Relaxed point defects in BaTa2O6 (P-31m)

Each is one defect in a periodic cell, named by the atoms that it adds and removes. Nearby atoms may have rearranged, and its site needn't be the most stable one. Unless it was free, the lattice is the bulk crystal's, which may come from another functional.

Te in place of one Ta atom (Ba8O48Ta15Te, charge -1), loosely relaxed in HSE06:
72
Lattice="-5.3513 -9.2688 0 -10.7027 0 0 0 0 -11.3571" pbc="T T T"
Ba -10.687 -9.26 -11.308
Ba -5.368 -9.045 -11.298
Ba -7.829 -4.725 -11.296
Ba -2.848 -4.74 -11.296
O -8.494 -9.141 -9.735
O -11.905 -7.41 -9.736
O -9.252 -6.366 -9.659
O -5.647 -4.605 -9.656
O -3.571 -2.664 -9.689
O -6.354 -1.953 -9.746
O -8.566 -0.187 -9.675
O -6.546 -7.217 -9.636
O -14.538 -6.677 -9.642
O -11.464 -4.559 -9.599
O -9.049 -3.003 -9.609
O -11.588 -1.685 -9.6
Ta -10.907 -6.185 -8.628
Ta -7.913 -1.721 -8.641
Ta -2.572 -1.345 -8.636
Te -5.337 -6.167 -8.502
Ta -10.705 -3.088 -8.474
Ta -5.117 -3.037 -8.455
Ta -13.447 -7.936 -8.441
Ta -8.167 -7.542 -8.428
O -9.902 -7.525 -7.532
O -4.226 -1.564 -7.53
O -7.288 -0.182 -7.514
O -7.456 -9.085 -7.432
O -14.989 -7.917 -7.4
O -12.468 -6.568 -7.424
O -7.413 -6.239 -7.354
O -4.344 -4.358 -7.405
O -6.801 -2.887 -7.446
O -1.533 -2.561 -7.357
O -9.47 -2.038 -7.351
O -10.395 -4.683 -7.35
Ba -10.706 -9.267 -5.691
Ba -13.102 -4.556 -5.697
Ba -8.222 -4.416 -5.696
Ba -10.751 -0.267 -5.698
O -13.924 -9.176 -3.951
O -6.334 -7.525 -3.953
O -11.703 -7.359 -3.962
O -3.677 -6.347 -3.951
O -6.025 -4.649 -3.953
O -3.805 -2.828 -3.955
O -6.477 -1.816 -3.961
O -9.001 -6.483 -3.938
O -11.089 -4.614 -3.923
O -9.18 -2.628 -3.934
O -1.139 -1.959 -3.921
O -3.223 -0.055 -3.95
Ta -7.978 -7.78 -2.863
Ta -13.33 -7.643 -2.866
Ta -5.342 -6.179 -2.903
Ta -5.428 -3.096 -2.868
Ta -10.61 -6.165 -2.796
Ta -2.722 -1.605 -2.799
Ta -8.059 -1.464 -2.8
Ta -10.701 -3.073 -2.713
O -12.787 -9.195 -1.733
O -9.585 -7.468 -1.723
O -14.921 -7.339 -1.727
O -6.898 -6.58 -1.714
O -12.246 -6.417 -1.72
O -10.029 -4.616 -1.681
O -4.901 -4.627 -1.727
O -1.669 -2.889 -1.685
O -7.041 -2.777 -1.734
O -4.356 -1.862 -1.722
O -9.689 -1.734 -1.678
O -2.108 -0.071 -1.723

W in place of one Ta atom (Ba8O48Ta15W, charge -1), loosely relaxed in r2SCAN:
72
Lattice="-5.3513 -9.2688 0 -10.7027 0 0 0 0 -11.3571" pbc="T T T"
Ba -10.724 -9.146 -11.298
Ba -13.136 -4.621 -11.338
Ba -10.702 -0.085 -11.3
O -6.326 -7.44 -9.659
O -9.094 -6.594 -9.718
O -11.041 -4.625 -9.69
O -9.07 -2.675 -9.699
O -11.79 -1.941 -9.669
O -3.178 -0.079 -9.686
O -13.897 -9.163 -9.633
O -11.827 -7.294 -9.648
O -6.39 -4.664 -9.619
O -3.715 -2.994 -9.586
O -6.336 -1.784 -9.637
O -3.756 -6.249 -9.549
Ta -7.918 -7.749 -8.614
W -5.322 -5.955 -8.569
Ta -5.353 -3.324 -8.557
Ta -7.927 -1.52 -8.59
Ta -10.642 -6.189 -8.503
Ta -10.647 -3.047 -8.495
Ta -2.721 -1.605 -8.492
Ta -13.399 -7.682 -8.412
O -6.923 -6.472 -7.46
O -12.772 -9.221 -7.392
O -9.569 -7.433 -7.426
O -4.29 -7.389 -7.402
O -10.084 -4.62 -7.402
O -12.283 -2.818 -7.382
O -6.99 -2.796 -7.436
O -4.291 -1.87 -7.419
O -9.614 -1.78 -7.428
O -2.097 -0.037 -7.435
O -12.258 -6.44 -7.347
O -4.972 -4.658 -7.113
Ba -5.358 -9.197 -5.739
Ba -7.891 -4.656 -5.738
Ba -2.726 -4.619 -5.686
Ba -5.285 -0.044 -5.735
O -8.574 -9.21 -3.965
O -11.777 -7.472 -3.981
O -6.398 -7.378 -3.953
O -9.084 -6.418 -3.971
O -11.307 -4.637 -4.007
O -9.081 -2.847 -3.974
O -1.066 -1.796 -3.985
O -8.616 -0.037 -3.951
O -14.427 -6.474 -3.934
O -5.881 -4.613 -3.909
O -3.734 -2.749 -3.948
O -6.397 -1.834 -3.942
Ta -10.735 -6.193 -2.902
Ta -10.73 -3.079 -2.908
Ta -13.397 -7.765 -2.832
Ta -8.009 -7.667 -2.84
Ta -5.324 -6.152 -2.787
Ta -5.328 -3.074 -2.786
Ta -8.023 -1.583 -2.846
Ta -2.684 -1.488 -2.834
O -7.445 -9.209 -1.726
O -15.009 -7.48 -1.708
O -9.639 -7.382 -1.733
O -12.318 -6.539 -1.72
O -6.965 -6.403 -1.711
O -10.315 -4.636 -1.734
O -4.677 -4.615 -1.707
O -6.971 -2.845 -1.715
O -1.624 -2.739 -1.736
O -9.645 -1.894 -1.729
O -4.299 -1.755 -1.709
O -7.473 -0.046 -1.716
Ba -8.291 -4.63 -0.032

W in place of one Ta atom (Ba8O48Ta15W, charge -3), loosely relaxed in r2SCAN:
72
Lattice="-5.3513 -9.2688 0 -10.7027 0 0 0 0 -11.3571" pbc="T T T"
Ba -8.132 -4.707 -11.309
Ba -2.721 -4.709 -11.255
Ba -10.716 -9.174 -11.235
Ba -5.367 -9.184 -11.235
O -6.042 -4.614 -9.984
O -11.863 -7.369 -9.651
O -6.435 -7.411 -9.654
O -9.209 -6.558 -9.725
O -11.236 -4.599 -9.653
O -9.063 -2.773 -9.687
O -6.319 -1.791 -9.651
O -3.232 -0.032 -9.65
O -3.748 -6.418 -9.603
O -3.597 -2.939 -9.554
O -11.722 -1.792 -9.619
O -8.592 0.001 -9.638
Ta -7.974 -7.658 -8.568
Ta -7.873 -1.582 -8.592
Ta -10.762 -6.201 -8.52
W -5.349 -5.893 -8.502
Ta -5.314 -3.441 -8.543
Ta -10.67 -3.029 -8.535
Ta -2.75 -1.546 -8.472
Ta -13.517 -7.723 -8.441
O -7.108 -6.253 -7.529
O -6.964 -2.92 -7.465
O -7.507 -9.179 -7.38
O -4.379 -7.506 -7.394
O -9.684 -7.398 -7.406
O -12.354 -6.5 -7.353
O -10.234 -4.633 -7.384
O -9.542 -1.903 -7.386
O -4.264 -1.842 -7.371
O -7.435 -0.036 -7.406
O -12.219 -2.652 -7.324
O -4.619 -4.729 -7.087
Ba -8.073 -4.566 -5.787
Ba -10.719 -0.107 -5.811
Ba -5.304 -0.031 -5.807
Ba -13.233 -4.529 -5.739
O -8.6 -9.265 -3.957
O -13.982 -9.246 -3.954
O -11.73 -7.452 -3.97
O -6.365 -7.469 -3.979
O -9.046 -6.453 -3.967
O -14.393 -6.406 -3.962
O -11.206 -4.637 -3.972
O -9.123 -2.768 -3.957
O -3.775 -2.782 -3.958
O -1.106 -1.864 -3.961
O -6.443 -1.808 -3.967
O -5.996 -4.624 -3.94
Ta -13.375 -7.713 -2.865
Ta -7.991 -7.722 -2.864
Ta -10.683 -6.188 -2.858
Ta -5.332 -6.16 -2.883
Ta -10.725 -3.079 -2.814
Ta -5.386 -3.082 -2.839
Ta -8.045 -1.53 -2.834
Ta -2.712 -1.546 -2.819
O -4.738 -4.619 -1.776
O -12.8 -9.264 -1.738
O -14.975 -7.419 -1.736
O -9.604 -7.417 -1.726
O -12.293 -6.481 -1.732
O -6.934 -6.472 -1.745
O -10.182 -4.63 -1.714
O -7.018 -2.827 -1.74
O -1.668 -2.828 -1.721
O -9.685 -1.801 -1.717
O -4.348 -1.787 -1.724
O -2.092 -0.004 -1.733

W in place of one Ta atom (Ba8O48Ta15W, charge -2, atomic moments summing to 0.9 μB), loosely relaxed in r2SCAN:
72
Lattice="-5.3513 -9.2688 0 -10.7027 0 0 0 0 -11.3571" pbc="T T T"
Ba -10.744 -9.178 -11.263
Ba -13.28 -4.653 -11.292
Ba -8.191 -4.62 -11.332
Ba -10.687 -0.041 -11.266
O -6.089 -4.67 -9.904
O -13.895 -9.198 -9.656
O -11.824 -7.315 -9.663
O -9.132 -6.561 -9.719
O -11.125 -4.597 -9.682
O -9.097 -2.668 -9.715
O -6.378 -7.477 -9.644
O -1.093 -1.859 -9.638
O -6.332 -1.787 -9.633
O -3.25 -0.056 -9.643
O -3.692 -6.289 -9.541
O -3.671 -2.977 -9.541
Ta -7.952 -7.719 -8.601
Ta -7.897 -1.532 -8.591
Ta -13.46 -7.675 -8.453
Ta -10.695 -6.182 -8.518
W -5.368 -5.946 -8.524
Ta -5.352 -3.41 -8.521
Ta -10.672 -3.016 -8.525
Ta -2.774 -1.581 -8.452
O -7.031 -6.337 -7.495
O -7.018 -2.937 -7.494
O -7.504 -9.236 -7.388
O -4.342 -7.477 -7.417
O -9.612 -7.379 -7.407
O -10.186 -4.606 -7.392
O -9.58 -1.834 -7.41
O -4.318 -1.845 -7.377
O -7.423 -0.002 -7.411
O -12.285 -6.495 -7.345
O -12.265 -2.716 -7.342
O -4.68 -4.684 -7.114
Ba -10.639 -9.245 -5.771
Ba -10.712 -0.025 -5.775
Ba -13.274 -4.589 -5.7
Ba -8.038 -4.637 -5.745
O -8.576 -9.251 -3.954
O -11.763 -7.441 -3.97
O -6.383 -7.429 -3.961
O -9.071 -6.464 -3.962
O -11.213 -4.639 -3.978
O -9.086 -2.796 -3.968
O -6.395 -1.8 -3.955
O -1.066 -1.835 -3.963
O -8.616 0 -3.956
O -14.416 -6.435 -3.946
O -5.956 -4.614 -3.921
O -3.733 -2.78 -3.948
Ta -10.702 -6.197 -2.852
Ta -8.016 -1.549 -2.852
Ta -13.393 -7.73 -2.846
Ta -7.994 -7.704 -2.841
Ta -5.335 -6.151 -2.833
Ta -10.708 -3.081 -2.849
Ta -5.344 -3.077 -2.825
Ta -2.685 -1.523 -2.822
O -4.694 -4.615 -1.753
O -7.43 -9.246 -1.723
O -15.004 -7.453 -1.723
O -9.624 -7.42 -1.72
O -12.309 -6.508 -1.716
O -6.961 -6.424 -1.731
O -10.226 -4.64 -1.71
O -6.975 -2.823 -1.732
O -1.623 -2.784 -1.72
O -9.634 -1.863 -1.714
O -4.307 -1.779 -1.714
O -7.467 -0.012 -1.727

W in place of one Ta atom (Ba16O96Ta31W, charge +1), loosely relaxed in r2SCAN:
144
Lattice="10.7027 9.2688 0 -10.7027 9.2688 0 0 9.2688 11.3571" pbc="T T T"
O 1.558 2.829 1.743
O -0.551 4.567 1.743
O 1.612 6.438 1.725
O -3.739 6.465 1.718
O -1.049 7.392 1.708
O 4.288 7.431 1.718
O -6.412 7.453 1.725
O -8.601 9.289 1.722
O -3.221 9.252 1.714
O 2.111 9.254 1.724
O 7.5 9.299 1.707
O -6.447 11.12 1.706
O -1.063 11.1 1.716
O 4.307 11.092 1.727
O 9.695 11.143 1.741
O -3.746 12.058 1.715
O 1.623 12.062 1.72
O 6.993 12.082 1.727
O -5.9 13.907 1.717
O -0.554 13.901 1.717
O 4.79 13.902 1.721
O 1.619 15.745 1.716
O -3.727 15.754 1.716
O -1.055 16.707 1.719
W -0.001 3.087 2.839
Ta 0 6.19 2.842
Ta -2.679 7.714 2.841
Ta 2.681 7.714 2.839
Ta -8.012 10.808 2.84
Ta -2.675 10.805 2.839
Ta 2.677 10.804 2.84
Ta 8.011 10.807 2.84
Ta -5.349 12.364 2.841
Ta 0.001 12.352 2.839
Ta 5.35 12.365 2.838
Ta 0.001 15.443 2.839
Ta -5.343 15.453 2.84
Ta 5.345 15.453 2.84
Ta -2.665 16.994 2.842
Ta 2.667 16.995 2.838
O 0.55 4.566 3.938
O 9.148 12.091 3.939
O 1.007 20.406 3.935
O -1.611 6.437 3.956
O -4.286 7.43 3.964
O 1.053 7.39 3.974
O -2.11 9.255 3.956
O 3.223 9.252 3.966
O -4.306 11.09 3.951
O 1.064 11.099 3.962
O 6.448 11.116 3.972
O -6.99 12.079 3.955
O -1.62 12.061 3.96
O 3.749 12.056 3.965
O -4.788 13.902 3.959
O 0.557 13.901 3.961
O 5.901 13.906 3.962
O -6.962 15.732 3.961
O -1.618 15.742 3.961
O 3.728 15.752 3.963
O -4.287 16.72 3.955
O 1.057 16.705 3.96
O -2.099 18.558 3.957
O 3.204 18.566 3.972
Ba 0.002 9.279 5.695
Ba -8.005 13.917 5.7
Ba -2.665 13.899 5.695
Ba 2.675 13.898 5.69
Ba 7.999 13.913 5.699
Ba -5.36 18.537 5.694
Ba -0.001 18.509 5.701
Ba 5.359 18.531 5.695
O -1.063 7.434 7.391
O -3.229 9.272 7.4
O 2.123 9.268 7.395
O -1.057 11.106 7.403
O 4.29 11.104 7.397
O -3.733 12.067 7.398
O 1.615 12.067 7.403
O 6.966 12.068 7.392
O -5.905 13.9 7.393
O -0.552 13.901 7.405
O 4.802 13.904 7.391
O -9.087 15.739 7.39
O -3.736 15.737 7.396
O 1.612 15.741 7.394
O 6.968 15.743 7.393
O -6.412 16.696 7.392
O -1.057 16.699 7.398
O 4.292 16.702 7.396
O -3.23 18.533 7.392
O 2.119 18.538 7.389
O -1.062 20.369 7.385
O 4.292 20.375 7.39
O 1.617 21.339 7.385
O -0.56 23.172 7.383
Ta -2.674 10.816 8.524
Ta 2.675 10.811 8.521
Ta -5.351 12.354 8.518
Ta 0.002 12.357 8.53
Ta 5.352 12.358 8.518
Ta -5.351 15.445 8.518
Ta 0.003 15.445 8.526
Ta 5.352 15.448 8.518
Ta -8.026 16.99 8.518
Ta -2.675 16.99 8.519
Ta 2.674 16.995 8.515
Ta 8.03 16.995 8.522
Ta -2.675 20.08 8.514
Ta 2.673 20.085 8.512
Ta -0.002 21.626 8.507
Ta -0.003 24.713 8.509
O 3.737 12.066 9.644
O -4.798 13.9 9.644
O 5.901 13.903 9.645
O -6.967 15.735 9.639
O -1.616 15.737 9.645
O 3.736 15.741 9.643
O -9.644 16.697 9.639
O -4.29 16.694 9.646
O 1.064 16.701 9.646
O 6.412 16.7 9.641
O -7.473 18.532 9.644
O -2.123 18.537 9.641
O 3.229 18.54 9.637
O 8.584 18.537 9.647
O -4.29 20.371 9.638
O 1.056 20.372 9.632
O 6.41 20.373 9.646
O -1.615 21.334 9.634
O 3.733 21.334 9.639
O 0.552 23.169 9.632
O -1.612 25.009 9.642
O 1.061 11.098 9.65
O -1.617 12.069 9.652
O 0.561 13.903 9.653
Ba -2.698 13.918 11.336
Ba 2.705 13.914 11.338
Ba -5.342 18.538 11.343
Ba -0.001 18.546 11.342
Ba 5.343 18.53 11.341
Ba -2.673 23.167 11.346
Ba 2.666 23.168 11.341
Ba 0.002 27.777 11.336

W in place of one Ta atom (Ba16O96Ta31W, atomic moments summing to 1 μB), loosely relaxed in r2SCAN:
144
Lattice="10.7027 9.2688 0 -10.7027 9.2688 0 0 9.2688 11.3571" pbc="T T T"
Ba 2.68 4.635 0.001
Ba -5.371 9.288 0.011
Ba -2.677 13.895 0.002
Ba 0.018 18.51 0.003
O -0.569 4.642 1.707
O -3.735 6.469 1.715
O 1.616 6.466 1.714
O -6.408 7.424 1.709
O -1.062 7.438 1.717
O 4.293 7.422 1.713
O -8.574 9.27 1.735
O -3.239 9.267 1.717
O 2.129 9.268 1.714
O 7.463 9.251 1.697
O 9.685 11.027 1.726
O -6.454 11.118 1.727
O -1.061 11.099 1.716
O 4.308 11.093 1.723
O -3.749 12.06 1.714
O 1.624 12.065 1.719
O 6.981 12.056 1.686
O -5.919 13.895 1.715
O -0.555 13.893 1.716
O 4.813 13.887 1.715
O -3.735 15.724 1.723
O 1.61 15.733 1.706
O -1.065 16.691 1.721
O 1.595 2.861 1.794
W 0.005 3.124 2.833
Ta -0.001 6.186 2.839
Ta -2.68 7.722 2.839
Ta 2.68 7.722 2.837
Ta -2.681 10.812 2.837
Ta 2.687 10.811 2.841
Ta 8.057 10.793 2.764
Ta -5.369 12.344 2.833
Ta 0.003 12.349 2.84
Ta 5.376 12.344 2.847
Ta -5.354 15.435 2.841
Ta -0.002 15.438 2.84
Ta 5.353 15.435 2.836
Ta 2.676 16.977 2.825
Ta -8.049 10.786 2.924
Ta -2.678 16.98 2.851
O 9.119 12.122 3.888
O 3.73 15.717 3.95
O -2.127 18.537 3.946
O 1.023 20.292 3.949
O 0.566 4.643 3.967
O -1.619 6.464 3.962
O 3.732 6.465 3.961
O -4.295 7.424 3.962
O 1.061 7.438 3.96
O -2.125 9.267 3.963
O 3.241 9.264 3.961
O -4.3 11.095 3.958
O 1.069 11.099 3.964
O 6.46 11.12 3.957
O -6.972 12.05 4
O -1.616 12.061 3.962
O 3.756 12.055 3.968
O -4.809 13.89 3.963
O 0.556 13.894 3.964
O 5.921 13.897 3.964
O -1.615 15.731 3.97
O -4.298 16.696 3.966
O 1.064 16.691 3.956
O 3.247 18.514 3.982
Ba -5.322 9.261 5.689
Ba -0.001 9.271 5.68
Ba 5.372 9.292 5.668
Ba -8.024 13.912 5.681
Ba -2.685 13.892 5.681
Ba 2.678 13.891 5.676
Ba 8.031 13.897 5.675
Ba -0.016 18.514 5.676
O -1.056 7.434 7.399
O -3.224 9.264 7.403
O 2.115 9.269 7.396
O -1.057 11.097 7.407
O 4.29 11.102 7.397
O -3.73 12.061 7.401
O 1.615 12.068 7.402
O 6.967 12.064 7.392
O -5.905 13.899 7.394
O -0.56 13.896 7.402
O 4.797 13.9 7.393
O -9.086 15.739 7.388
O -3.73 15.733 7.398
O 1.615 15.728 7.393
O 6.972 15.734 7.397
O -6.405 16.705 7.391
O -1.062 16.694 7.396
O 4.296 16.7 7.393
O -3.224 18.534 7.392
O 2.116 18.531 7.387
O -1.063 20.374 7.385
O 4.297 20.363 7.392
O 1.619 21.337 7.389
O -0.555 23.171 7.39
Ta -2.674 10.809 8.531
Ta 2.674 10.81 8.519
Ta -5.351 12.352 8.517
Ta -0.001 12.355 8.528
Ta 5.352 12.355 8.518
Ta -5.35 15.445 8.516
Ta -0.001 15.443 8.519
Ta 5.353 15.444 8.516
Ta -8.022 16.99 8.512
Ta -2.676 16.99 8.523
Ta 2.675 16.988 8.509
Ta 8.032 16.988 8.526
Ta -2.674 20.079 8.517
Ta 2.675 20.077 8.506
Ta 0.003 21.624 8.511
Ta 0.003 24.712 8.516
O -1.617 12.068 9.649
O 3.736 12.064 9.644
O -4.797 13.898 9.639
O 0.559 13.902 9.646
O 5.906 13.9 9.643
O -6.969 15.732 9.634
O -1.614 15.738 9.646
O 3.735 15.734 9.638
O -9.636 16.693 9.639
O -4.293 16.701 9.643
O 1.061 16.7 9.637
O 6.411 16.699 9.642
O -7.477 18.533 9.644
O -2.113 18.537 9.639
O 3.229 18.532 9.632
O 8.589 18.531 9.649
O -4.291 20.369 9.639
O 1.058 20.363 9.63
O 6.406 20.362 9.643
O -1.615 21.337 9.635
O 3.733 21.329 9.635
O 0.563 23.165 9.635
O -1.612 24.997 9.642
O 1.062 11.102 9.651
Ba 5.329 18.526 11.348
Ba -2.682 13.914 11.353
Ba 0.004 18.535 11.356
Ba 2.689 23.163 11.354

W in place of one Ta atom (Ba8O48Ta15W, atomic moments summing to 1 μB), loosely relaxed in HSE06:
72
Lattice="-5.3513 -9.2688 0 -10.7027 0 0 0 0 -11.3571" pbc="T T T"
Ba -10.661 -0.03 -11.353
Ba -13.366 -4.642 -11.347
O -9.09 -6.469 -9.664
O -3.264 -0.006 -9.653
O -13.907 -9.255 -9.612
O -6.382 -7.513 -9.628
O -11.792 -7.402 -9.613
O -3.754 -6.414 -9.554
O -11.25 -4.628 -9.63
O -5.925 -4.638 -9.638
O -9.101 -2.775 -9.647
O -3.741 -2.803 -9.63
O -6.414 -1.842 -9.64
O -1.073 -1.836 -9.629
Ta -8.008 -7.734 -8.605
Ta -10.7 -6.189 -8.516
W -5.344 -6.159 -8.526
Ta -10.708 -3.088 -8.514
Ta -5.355 -3.093 -8.518
Ta -8.028 -1.551 -8.528
Ta -2.685 -1.545 -8.511
Ta -13.385 -7.743 -8.418
O -6.927 -6.431 -7.471
O -7.5 -9.259 -7.42
O -15.015 -7.519 -7.411
O -9.604 -7.402 -7.417
O -12.301 -6.486 -7.355
O -10.159 -4.628 -7.399
O -4.784 -4.636 -7.4
O -6.977 -2.819 -7.415
O -1.617 -2.785 -7.394
O -9.635 -1.839 -7.402
O -4.296 -1.844 -7.396
O -7.434 -0.017 -7.38
Ba -10.64 -9.24 -5.676
Ba -8.032 -4.657 -5.691
Ba -2.676 -4.612 -5.668
Ba -0.044 -0.019 -5.681
O -13.967 -9.264 -3.952
O -11.773 -7.441 -3.955
O -6.413 -7.41 -3.959
O -9.091 -6.487 -3.956
O -11.253 -4.649 -3.956
O -9.088 -2.804 -3.965
O -3.735 -2.781 -3.951
O -11.763 -1.855 -3.95
O -6.404 -1.808 -3.953
O -3.201 -0.002 -3.952
O -3.734 -6.448 -3.946
O -5.917 -4.615 -3.948
Ta -8.031 -1.543 -2.859
Ta -13.393 -7.723 -2.843
Ta -8.016 -7.722 -2.831
Ta -10.706 -6.197 -2.839
Ta -5.354 -6.161 -2.837
Ta -10.699 -3.105 -2.842
Ta -5.349 -3.074 -2.838
Ta -2.668 -1.544 -2.82
O -7.44 -9.265 -1.723
O -9.643 -7.452 -1.728
O -4.301 -7.424 -1.724
O -12.317 -6.491 -1.717
O -6.971 -6.455 -1.724
O -10.153 -4.653 -1.723
O -4.785 -4.619 -1.727
O -12.313 -2.809 -1.718
O -6.965 -2.787 -1.73
O -9.631 -1.869 -1.722
O -4.286 -1.822 -1.716
O -7.499 -0.002 -1.725
Ba -10.762 -9.247 0.001
Ba -8.034 -4.603 -0.011

W in place of one Ta atom (Ba8O48Ta15W, charge -1), relaxed in HSE06:
72
Lattice="-5.3513 -9.2688 0 -10.7027 0 0 0 0 -11.3571" pbc="T T T"
Ba -10.725 -9.152 -11.294
Ba -13.138 -4.619 -11.337
Ba -10.702 -0.079 -11.294
O -6.341 -7.446 -9.654
O -9.093 -6.588 -9.701
O -11.05 -4.623 -9.679
O -9.073 -2.677 -9.684
O -11.791 -1.936 -9.658
O -3.188 -0.076 -9.671
O -13.897 -9.167 -9.627
O -11.823 -7.294 -9.643
O -6.37 -4.656 -9.613
O -3.719 -2.99 -9.582
O -6.343 -1.784 -9.629
O -3.755 -6.254 -9.545
Ta -7.921 -7.746 -8.605
W -5.324 -5.965 -8.574
Ta -5.357 -3.317 -8.557
Ta -7.93 -1.521 -8.584
Ta -10.645 -6.189 -8.5
Ta -10.653 -3.048 -8.492
Ta -2.722 -1.6 -8.493
Ta -13.397 -7.69 -8.417
O -6.921 -6.477 -7.46
O -12.768 -9.224 -7.401
O -9.574 -7.427 -7.426
O -4.281 -7.396 -7.409
O -12.261 -6.447 -7.357
O -10.092 -4.62 -7.404
O -12.289 -2.816 -7.389
O -6.99 -2.795 -7.44
O -4.29 -1.87 -7.424
O -9.615 -1.788 -7.431
O -2.101 -0.036 -7.437
O -4.961 -4.651 -7.139
Ba -5.359 -9.199 -5.749
Ba -7.89 -4.658 -5.749
Ba -2.719 -4.619 -5.687
Ba -5.284 -0.043 -5.742
O -8.572 -9.215 -3.959
O -11.777 -7.463 -3.974
O -6.403 -7.377 -3.953
O -9.085 -6.422 -3.964
O -11.304 -4.635 -3.994
O -9.083 -2.84 -3.968
O -1.064 -1.798 -3.974
O -14.429 -6.475 -3.932
O -5.878 -4.613 -3.91
O -3.736 -2.748 -3.945
O -6.398 -1.834 -3.94
O -8.613 -0.032 -3.948
Ta -10.73 -6.191 -2.898
Ta -10.726 -3.079 -2.902
Ta -13.398 -7.761 -2.835
Ta -8.01 -7.672 -2.842
Ta -5.326 -6.153 -2.794
Ta -5.331 -3.074 -2.793
Ta -8.023 -1.577 -2.849
Ta -2.682 -1.493 -2.834
O -7.449 -9.214 -1.733
O -15.009 -7.476 -1.719
O -9.636 -7.381 -1.737
O -12.315 -6.538 -1.726
O -6.963 -6.41 -1.721
O -10.302 -4.635 -1.736
O -4.687 -4.616 -1.719
O -6.971 -2.842 -1.726
O -1.62 -2.741 -1.74
O -9.639 -1.894 -1.733
O -4.297 -1.765 -1.717
O -7.475 -0.041 -1.725
Ba -8.276 -4.63 -0.016

W in place of one Ta atom (Ba8O48Ta15W, charge -2, atomic moments summing to 0.9 μB), loosely relaxed in HSE06:
72
Lattice="-5.3513 -9.2688 0 -10.7027 0 0 0 0 -11.3571" pbc="T T T"
Ba -10.743 -9.183 -11.251
Ba -13.284 -4.653 -11.276
Ba -8.177 -4.62 -11.319
Ba -10.69 -0.036 -11.25
O -6.088 -4.664 -9.89
O -11.817 -7.318 -9.656
O -9.128 -6.553 -9.704
O -11.129 -4.598 -9.671
O -9.097 -2.674 -9.701
O -13.896 -9.202 -9.647
O -6.385 -7.476 -9.635
O -1.09 -1.86 -9.633
O -6.339 -1.791 -9.624
O -3.253 -0.051 -9.632
O -3.684 -6.288 -9.535
O -3.676 -2.972 -9.536
Ta -7.953 -7.713 -8.592
Ta -7.901 -1.534 -8.586
Ta -13.458 -7.675 -8.459
Ta -10.695 -6.184 -8.515
W -5.366 -5.948 -8.525
Ta -5.351 -3.417 -8.52
Ta -10.675 -3.018 -8.523
Ta -2.771 -1.577 -8.458
O -7.036 -6.331 -7.499
O -7.013 -2.938 -7.502
O -7.501 -9.235 -7.397
O -4.335 -7.477 -7.426
O -9.617 -7.38 -7.409
O -12.285 -6.498 -7.354
O -10.192 -4.607 -7.393
O -12.271 -2.72 -7.353
O -9.582 -1.842 -7.411
O -4.314 -1.844 -7.391
O -7.423 -0.004 -7.42
O -4.674 -4.679 -7.131
Ba -10.641 -9.246 -5.786
Ba -8.038 -4.635 -5.762
Ba -10.709 -0.023 -5.793
Ba -13.283 -4.593 -5.715
O -13.964 -9.267 -3.951
O -8.573 -9.253 -3.951
O -11.765 -7.434 -3.964
O -6.387 -7.426 -3.958
O -9.073 -6.465 -3.957
O -11.214 -4.637 -3.973
O -9.088 -2.79 -3.963
O -1.066 -1.837 -3.959
O -14.418 -6.437 -3.939
O -5.956 -4.615 -3.916
O -3.735 -2.778 -3.944
O -6.396 -1.801 -3.95
Ta -10.7 -6.195 -2.852
Ta -8.015 -1.546 -2.851
Ta -13.393 -7.729 -2.845
Ta -7.996 -7.706 -2.843
Ta -5.336 -6.153 -2.834
Ta -10.707 -3.08 -2.849
Ta -5.345 -3.078 -2.827
Ta -2.683 -1.526 -2.824
O -4.7 -4.616 -1.76
O -7.433 -9.248 -1.731
O -15.003 -7.45 -1.729
O -9.623 -7.418 -1.727
O -12.307 -6.507 -1.721
O -6.959 -6.432 -1.737
O -10.222 -4.639 -1.715
O -6.973 -2.818 -1.74
O -1.622 -2.785 -1.727
O -9.632 -1.864 -1.72
O -4.302 -1.787 -1.721
O -7.469 -0.009 -1.732

W in place of one Ta atom (Ba8O48Ta15W, charge -3), loosely relaxed in HSE06:
72
Lattice="-5.3513 -9.2688 0 -10.7027 0 0 0 0 -11.3571" pbc="T T T"
Ba -8.134 -4.698 -11.316
Ba -2.725 -4.697 -11.255
Ba -10.719 -9.186 -11.235
Ba -5.366 -9.193 -11.236
O -6.062 -4.603 -9.97
O -9.191 -6.544 -9.705
O -9.068 -2.773 -9.672
O -13.95 -9.267 -9.627
O -11.843 -7.374 -9.647
O -6.432 -7.416 -9.647
O -3.729 -6.425 -9.615
O -11.238 -4.6 -9.645
O -3.602 -2.932 -9.554
O -11.726 -1.793 -9.615
O -6.335 -1.792 -9.643
O -3.248 -0.029 -9.635
Ta -7.964 -7.65 -8.56
Ta -7.877 -1.585 -8.582
Ta -13.511 -7.72 -8.455
Ta -10.755 -6.2 -8.521
W -5.333 -5.887 -8.503
Ta -5.321 -3.457 -8.546
Ta -10.677 -3.029 -8.536
Ta -2.759 -1.545 -8.479
O -7.117 -6.25 -7.534
O -6.973 -2.927 -7.47
O -7.495 -9.177 -7.394
O -4.355 -7.51 -7.397
O -9.682 -7.397 -7.411
O -12.35 -6.5 -7.371
O -10.236 -4.63 -7.389
O -9.557 -1.9 -7.39
O -4.263 -1.839 -7.378
O -7.425 -0.04 -7.421
O -12.235 -2.661 -7.341
O -4.599 -4.728 -7.104
Ba -8.083 -4.574 -5.783
Ba -10.717 -0.099 -5.811
Ba -5.301 -0.023 -5.807
Ba -13.222 -4.539 -5.733
O -8.59 -9.266 -3.953
O -13.969 -9.248 -3.951
O -6.379 -7.456 -3.975
O -11.743 -7.438 -3.963
O -9.057 -6.461 -3.956
O -14.404 -6.42 -3.952
O -11.206 -4.637 -3.96
O -9.121 -2.762 -3.954
O -3.774 -2.777 -3.955
O -1.1 -1.86 -3.953
O -6.435 -1.806 -3.959
O -5.992 -4.624 -3.931
Ta -13.378 -7.713 -2.857
Ta -7.997 -7.722 -2.862
Ta -10.688 -6.188 -2.851
Ta -5.338 -6.163 -2.879
Ta -10.721 -3.078 -2.818
Ta -5.381 -3.081 -2.843
Ta -8.043 -1.53 -2.84
Ta -2.708 -1.545 -2.821
O -4.741 -4.62 -1.785
O -12.814 -9.263 -1.739
O -14.983 -7.421 -1.742
O -9.61 -7.42 -1.732
O -12.296 -6.488 -1.731
O -6.936 -6.479 -1.747
O -10.185 -4.63 -1.724
O -7.007 -2.816 -1.749
O -1.659 -2.819 -1.731
O -9.672 -1.816 -1.722
O -4.336 -1.801 -1.727
O -2.103 -0.003 -1.737
